Relaxed structures: Im-3m Cs(110) on Ibam Ti6Ge5(010)

3 cells of Cs(110) on 2 of Ti6Ge5(010), with [1-1-1] along [001]; the film is strained by +4.9% and −2.5% in the plane and −0.4% along its normal. The learned potential PET-MAD placed the film on the substrate, for up to three pairs of terminations. DFT then relaxed up to 6 Å on each side of the interface, with the rest of the substrate held and the rest of the film rigid, and the same atoms of each slab alone.

The interface (Cs9Ge40Ti48), relaxed in r2SCAN+rVV10:
97
Lattice="5.2019 0 0 0 15.8319 0 0 0 40.32" pbc="T T F"
Ge 0.005 2.789 6.687
Ge 2.602 5.13 6.682
Ge 0.005 10.705 6.687
Ge 2.602 13.046 6.682
Ti 2.605 2.583 6.808
Ti 0 5.338 6.813
Ti 2.605 10.499 6.808
Ti 0 13.254 6.813
Ti 0 0.961 8.437
Ti 2.6 6.952 8.434
Ti 0 8.877 8.437
Ti 2.6 14.868 8.434
Ti 1.301 3.962 8.908
Ti 3.902 3.958 8.909
Ti 1.301 11.878 8.908
Ti 3.902 11.874 8.909
Ge 2.601 1.569 9.178
Ge 5.201 6.345 9.182
Ge 2.601 9.486 9.178
Ge 5.201 14.261 9.182
Ge 0.002 2.418 10.644
Ge 2.601 5.497 10.645
Ge 0.002 10.334 10.644
Ge 2.601 13.413 10.645
Ti 1.299 0.001 10.908
Ti 3.901 0 10.908
Ti 1.299 7.917 10.908
Ti 3.901 7.916 10.908
Ti 2.601 3.061 11.754
Ti 0 4.855 11.754
Ti 2.601 10.977 11.754
Ti 0 12.771 11.754
Ge 2.601 0.768 13.002
Ge 0 7.148 13.002
Ge 2.601 8.684 13.002
Ge 0 15.064 13.002
Ti 0 1.917 13.084
Ti 2.601 5.999 13.084
Ti 0 9.833 13.084
Ti 2.601 13.915 13.084
Ge 1.3 3.958 14.143
Ge 3.901 3.958 14.143
Ge 1.3 11.874 14.143
Ge 3.901 11.874 14.143
Ti 2.601 1.917 15.201
Ti 0 5.999 15.201
Ti 2.601 9.833 15.201
Ti 0 13.915 15.201
Ge 0 0.768 15.283
Ge 2.601 7.148 15.283
Ge 0 8.684 15.283
Ge 2.601 15.064 15.283
Ti 0 3.061 16.531
Ti 2.601 4.855 16.531
Ti 0 10.977 16.531
Ti 2.601 12.771 16.531
Ti 1.3 0 17.369
Ti 3.897 -0.001 17.369
Ti 1.298 7.914 17.372
Ti 3.902 7.916 17.372
Ge 2.599 2.419 17.669
Ge 5.2 5.495 17.668
Ge 2.596 10.326 17.685
Ge 0.001 13.424 17.686
Ge 5.194 1.595 19.015
Ge 2.6 6.322 19.03
Ge 0 9.53 19.021
Ge 2.598 14.229 19.025
Ti 1.301 3.954 19.414
Ti 3.895 3.958 19.417
Ti 1.298 11.88 19.433
Ti 3.898 11.877 19.41
Ti 2.586 0.97 19.925
Ti 5.201 6.965 19.911
Ti 2.6 8.92 19.999
Ti 0 14.836 20.003
Ti 5.193 2.206 21.507
Ge 0 4.901 21.515
Ti 2.604 5.705 21.548
Ti 0.008 10.009 21.545
Ti 2.577 13.747 21.547
Ge 2.595 3.028 21.57
Ge 2.622 11.046 21.578
Ge 5.168 12.707 21.576
Ge 3.87 0.088 22.127
Ge 1.3 0.087 22.199
Ge 1.287 7.833 22.154
Ge 3.92 7.839 22.154
Cs 0.459 3.741 24.897
Cs 5.024 14.142 24.935
Cs 2.577 9.511 24.959
Cs 1.785 0.881 29.395
Cs 3.519 6.159 29.395
Cs 0.051 11.436 29.395
Cs 0.052 3.519 33.728
Cs 1.786 8.796 33.728
Cs 3.52 14.073 33.728

The strained slab of Im-3m Cs(110) alone (Cs9), relaxed in r2SCAN+rVV10:
9
Lattice="5.2019 0 0 0 15.8319 0 0 0 22.4" pbc="T T F"
Cs 0.012 3.506 6.852
Cs 1.69 8.742 6.854
Cs 3.402 14.047 6.854
Cs 1.666 0.87 11.215
Cs 3.4 6.148 11.215
Cs 5.133 11.425 11.215
Cs 5.135 3.508 15.548
Cs 1.667 8.785 15.548
Cs 3.401 14.062 15.548

The interface (Cs9Ge40Ti48), relaxed in r2SCAN+rVV10:
97
Lattice="5.2019 0 0 0 15.8319 0 0 0 40.32" pbc="T T F"
Ge 3.905 0.007 6.657
Ge 1.305 7.912 6.657
Ge 3.905 7.923 6.657
Ge 1.305 15.828 6.657
Ti 2.598 2.16 7.275
Ge 5.2 3.044 7.325
Ge 2.603 4.876 7.328
Ti 5.198 5.759 7.273
Ti 2.598 10.076 7.275
Ge 5.2 10.96 7.325
Ge 2.603 12.792 7.328
Ti 5.198 13.675 7.273
Ti 0.001 0.971 8.888
Ti 2.604 6.945 8.889
Ti 0.001 8.886 8.888
Ti 2.604 14.861 8.889
Ti 1.301 3.961 9.452
Ti 3.902 3.955 9.456
Ti 1.301 11.877 9.452
Ti 3.902 11.871 9.456
Ge 2.599 1.6 9.812
Ge 0 6.315 9.811
Ge 2.599 9.516 9.812
Ge 0 14.231 9.811
Ge 0.003 2.409 11.18
Ge 2.602 5.505 11.181
Ge 0.003 10.325 11.18
Ge 2.602 13.421 11.181
Ti 1.3 0 11.472
Ti 3.901 0 11.472
Ti 1.3 7.916 11.472
Ti 3.901 7.916 11.472
Ti 2.601 3.061 12.308
Ti 0 4.855 12.308
Ti 2.601 10.977 12.308
Ti 0 12.771 12.308
Ge 2.601 0.768 13.555
Ti 0 1.917 13.638
Ti 2.601 5.999 13.638
Ge 0 7.148 13.555
Ge 2.601 8.684 13.555
Ti 0 9.833 13.638
Ti 2.601 13.915 13.638
Ge 0 15.064 13.555
Ge 1.3 3.958 14.696
Ge 3.901 3.958 14.696
Ge 1.3 11.874 14.696
Ge 3.901 11.874 14.696
Ge 0 0.768 15.837
Ti 2.601 1.917 15.754
Ti 0 5.999 15.754
Ge 2.601 7.148 15.837
Ge 0 8.684 15.837
Ti 2.601 9.833 15.754
Ti 0 13.915 15.754
Ge 2.601 15.064 15.837
Ti 0 3.03 17.099
Ti 2.601 4.883 17.105
Ti 0 10.946 17.098
Ti 2.6 12.805 17.111
Ti 3.901 -0.002 17.932
Ti 1.301 7.916 17.939
Ti 3.901 7.916 17.938
Ti 1.3 15.83 17.932
Ge 2.602 2.428 18.215
Ge 0 5.476 18.213
Ge 2.6 10.357 18.222
Ge 5.201 13.394 18.218
Ge 0.001 1.565 19.667
Ge 2.601 6.334 19.671
Ge 0 9.504 19.674
Ge 2.601 14.258 19.664
Ti 1.306 3.951 19.989
Ti 3.899 3.951 19.991
Ti 1.299 11.884 20.011
Ti 3.899 11.883 20.012
Ti 2.601 0.945 20.449
Ti 0 6.982 20.414
Ti 2.6 8.859 20.448
Ti 0.001 14.866 20.456
Ti 0.004 2.682 21.978
Ti 2.605 5.236 22.015
Ti 5.199 10.623 22.001
Ti 2.601 13.207 21.989
Ge 0.003 5.202 22.189
Ge 2.605 2.649 22.311
Ge 2.598 10.594 22.269
Ge 0 13.193 22.362
Cs 0.026 0.417 24.39
Cs 0.155 7.945 24.38
Cs 2.51 12.198 25.437
Cs 1.371 3.334 29.381
Cs 3.105 8.611 29.381
Cs 4.839 13.888 29.381
Cs 3.106 0.694 33.714
Cs 4.84 5.971 33.714
Cs 1.372 11.248 33.714
